Relaxed structures: F-43m SiC(110) on Fm-3m ScN(100)

3 cells of SiC(110) on 4 of ScN(100), with [001] along [001]; the film is strained by +3.5% and −2.4% in the plane and −0.7% along its normal. The learned potential PET-MAD placed the film on the substrate, for up to three pairs of terminations. DFT then relaxed up to 6 Å on each side of the interface, with the rest of the substrate held and the rest of the film rigid, and the same atoms of each slab alone.

The interface (36 C, 40 N, 40 Sc and 36 Si atoms), relaxed in r2SCAN+rVV10:
152
Lattice="3.1844 3.1844 0 -6.3688 6.3688 0 0 0 53.76" pbc="T T F"
N 0 3.183 7.373
Sc -1.592 4.775 7.401
Sc 1.592 4.775 7.401
N -3.184 6.367 7.373
N 0 6.367 7.373
Sc -4.777 7.96 7.401
Sc -1.592 7.96 7.401
N -3.184 9.552 7.373
N 1.591 1.591 9.558
Sc -3.182 3.185 9.574
Sc 0.003 3.185 9.574
N -1.594 4.775 9.558
N 1.591 4.775 9.558
Sc -6.366 6.369 9.574
Sc -3.182 6.369 9.574
N -1.594 7.96 9.558
N 0 0 11.793
Sc -1.592 1.592 11.793
Sc 1.592 1.592 11.793
N -3.184 3.184 11.793
N 0 3.184 11.793
Sc -4.777 4.777 11.793
Sc -1.592 4.777 11.793
N -3.184 6.369 11.793
Sc 0 0 14.045
N -1.592 1.592 14.045
N 1.592 1.592 14.045
Sc -3.184 3.184 14.045
Sc 0 3.184 14.045
N -4.777 4.777 14.045
N -1.592 4.777 14.045
Sc -3.184 6.369 14.045
N 0 0 16.297
Sc -1.592 1.592 16.297
Sc 1.592 1.592 16.297
N -3.184 3.184 16.297
N 0 3.184 16.297
Sc -4.777 4.777 16.297
Sc -1.592 4.777 16.297
N -3.184 6.369 16.297
Sc 0 0 18.548
N -1.592 1.592 18.548
N 1.592 1.592 18.548
Sc -3.184 3.184 18.548
Sc 0 3.184 18.548
N -4.777 4.777 18.548
N -1.592 4.777 18.548
Sc -3.184 6.369 18.548
N 0 0 20.8
Sc -1.592 1.592 20.8
Sc 1.592 1.592 20.8
N -3.184 3.184 20.8
N 0 3.184 20.8
Sc -4.777 4.777 20.8
Sc -1.592 4.777 20.8
N -3.184 6.369 20.8
Sc 0 0 23.027
N 1.578 1.578 23.011
Sc -3.182 3.187 23.022
Sc 0 3.179 23.041
N -1.608 4.761 22.991
Sc -3.19 6.368 23.041
N -1.585 1.588 23.077
N -4.78 4.784 23.077
Sc 1.577 4.777 25.233
N -0.025 6.344 25.242
Sc -1.592 7.946 25.233
Sc 1.586 1.587 25.309
N 0.025 3.197 25.295
N 3.161 3.161 25.337
Sc -1.592 4.777 25.267
N -3.172 6.394 25.295
N -1.698 4.671 27.295
N 1.477 1.478 27.368
Sc -0.011 6.358 27.404
Sc 3.183 3.183 27.484
Sc -0.022 3.172 27.636
Sc -3.196 6.347 27.636
N -1.606 1.753 27.835
N -4.617 4.763 27.835
Si 0.975 5.042 29.653
C -0.773 5.596 29.677
Si -1.327 7.344 29.653
C 1.149 3.252 29.791
C -3.118 7.519 29.791
Si 2.818 2.819 30.175
C -1.442 2.805 31.129
Si -1.678 4.691 31.065
C -3.565 4.926 31.129
C 0.639 0.639 31.308
Si 0.361 2.49 31.258
Si -3.879 6.731 31.258
Si 0.913 5.182 32.696
C -0.947 5.423 32.694
Si -1.188 7.282 32.696
Si 3.02 3.021 32.843
C 1.171 3.306 32.776
C -3.064 7.541 32.776
C -1.481 2.774 34.248
Si -1.728 4.642 34.24
C -3.595 4.888 34.249
C 0.66 0.661 34.301
Si 0.376 2.523 34.285
Si -3.847 6.745 34.285
Si 3.042 3.043 35.798
C 1.18 3.303 35.798
Si 0.919 5.166 35.798
C -0.943 5.426 35.798
Si -1.204 7.288 35.798
C -3.066 7.549 35.798
C 0.649 0.649 37.325
Si 0.388 2.512 37.325
C -1.474 2.772 37.325
Si -1.734 4.635 37.325
C -3.597 4.895 37.325
Si -3.857 6.758 37.325
Si 3.042 3.043 38.852
C 1.18 3.303 38.852
Si 0.919 5.166 38.852
C -0.943 5.426 38.852
Si -1.204 7.288 38.852
C -3.066 7.549 38.852
C 0.649 0.649 40.379
Si 0.388 2.512 40.379
C -1.474 2.772 40.379
Si -1.734 4.635 40.379
C -3.597 4.895 40.379
Si -3.857 6.758 40.379
Si 3.043 3.045 41.905
C 1.181 3.307 41.902
Si 0.92 5.168 41.905
C -0.942 5.43 41.902
Si -1.203 7.291 41.905
C -3.065 7.553 41.902
C 0.646 0.646 43.432
Si 0.386 2.509 43.406
C -1.477 2.769 43.432
Si -1.737 4.631 43.406
C -3.6 4.892 43.432
Si -3.86 6.754 43.406
Si 3.041 3.042 45.009
C 1.198 3.322 44.969
Si 0.918 5.164 45.009
C -0.925 5.445 44.969
Si -1.205 7.287 45.009
C -3.048 7.568 44.969
Si 0.227 2.352 46.203
Si -1.896 4.475 46.203
Si -4.019 6.598 46.203
C 0.677 0.677 46.446
C -1.445 2.8 46.446
C -3.568 4.923 46.446

The strained slab of F-43m SiC(110) alone (36 C and 36 Si atoms), relaxed in r2SCAN+rVV10:
72
Lattice="3.1844 3.1844 0 -6.3688 6.3688 0 0 0 30.24" pbc="T T F"
C 1.186 3.309 6.756
C -0.936 5.431 6.756
C -3.059 7.555 6.756
Si 2.874 2.874 6.98
Si 0.751 4.997 6.98
Si -1.371 7.119 6.98
C 0.648 0.648 8.231
Si 0.368 2.49 8.191
C -1.475 2.771 8.231
Si -1.755 4.613 8.191
C -3.598 4.894 8.231
Si -3.878 6.736 8.191
Si 3.01 3.01 9.789
C 1.148 3.271 9.775
Si 0.888 5.133 9.789
C -0.974 5.394 9.775
Si -1.236 7.256 9.789
C -3.098 7.517 9.775
C 0.626 0.626 11.302
Si 0.366 2.489 11.298
C -1.497 2.749 11.302
Si -1.757 4.612 11.298
C -3.62 4.872 11.302
Si -3.88 6.735 11.298
Si 3.017 3.018 12.83
C 1.155 3.278 12.83
Si 0.894 5.141 12.83
C -0.968 5.401 12.83
Si -1.229 7.264 12.83
C -3.091 7.524 12.83
C 0.624 0.624 14.357
Si 0.363 2.487 14.357
C -1.499 2.747 14.357
Si -1.76 4.61 14.357
C -3.622 4.87 14.357
Si -3.882 6.733 14.357
Si 3.017 3.018 15.884
C 1.155 3.278 15.884
Si 0.894 5.141 15.884
C -0.968 5.401 15.884
Si -1.229 7.264 15.884
C -3.091 7.524 15.884
C 0.624 0.624 17.411
Si 0.363 2.487 17.411
C -1.499 2.747 17.411
Si -1.76 4.61 17.411
C -3.622 4.87 17.411
Si -3.882 6.733 17.411
Si 3.018 3.02 18.937
C 1.156 3.282 18.934
Si 0.895 5.143 18.937
C -0.967 5.405 18.934
Si -1.228 7.266 18.937
C -3.09 7.528 18.934
Si 0.361 2.484 20.438
Si -1.762 4.607 20.438
Si -3.885 6.729 20.438
C 0.621 0.622 20.464
C -1.502 2.744 20.464
C -3.625 4.867 20.464
Si 3.016 3.017 22.041
C 1.173 3.297 22.001
Si 0.893 5.14 22.041
C -0.95 5.42 22.001
Si -1.23 7.262 22.041
C -3.073 7.543 22.001
Si 0.202 2.327 23.235
Si -1.921 4.45 23.235
Si -4.044 6.573 23.235
C 0.652 0.652 23.478
C -1.47 2.776 23.478
C -3.594 4.898 23.478
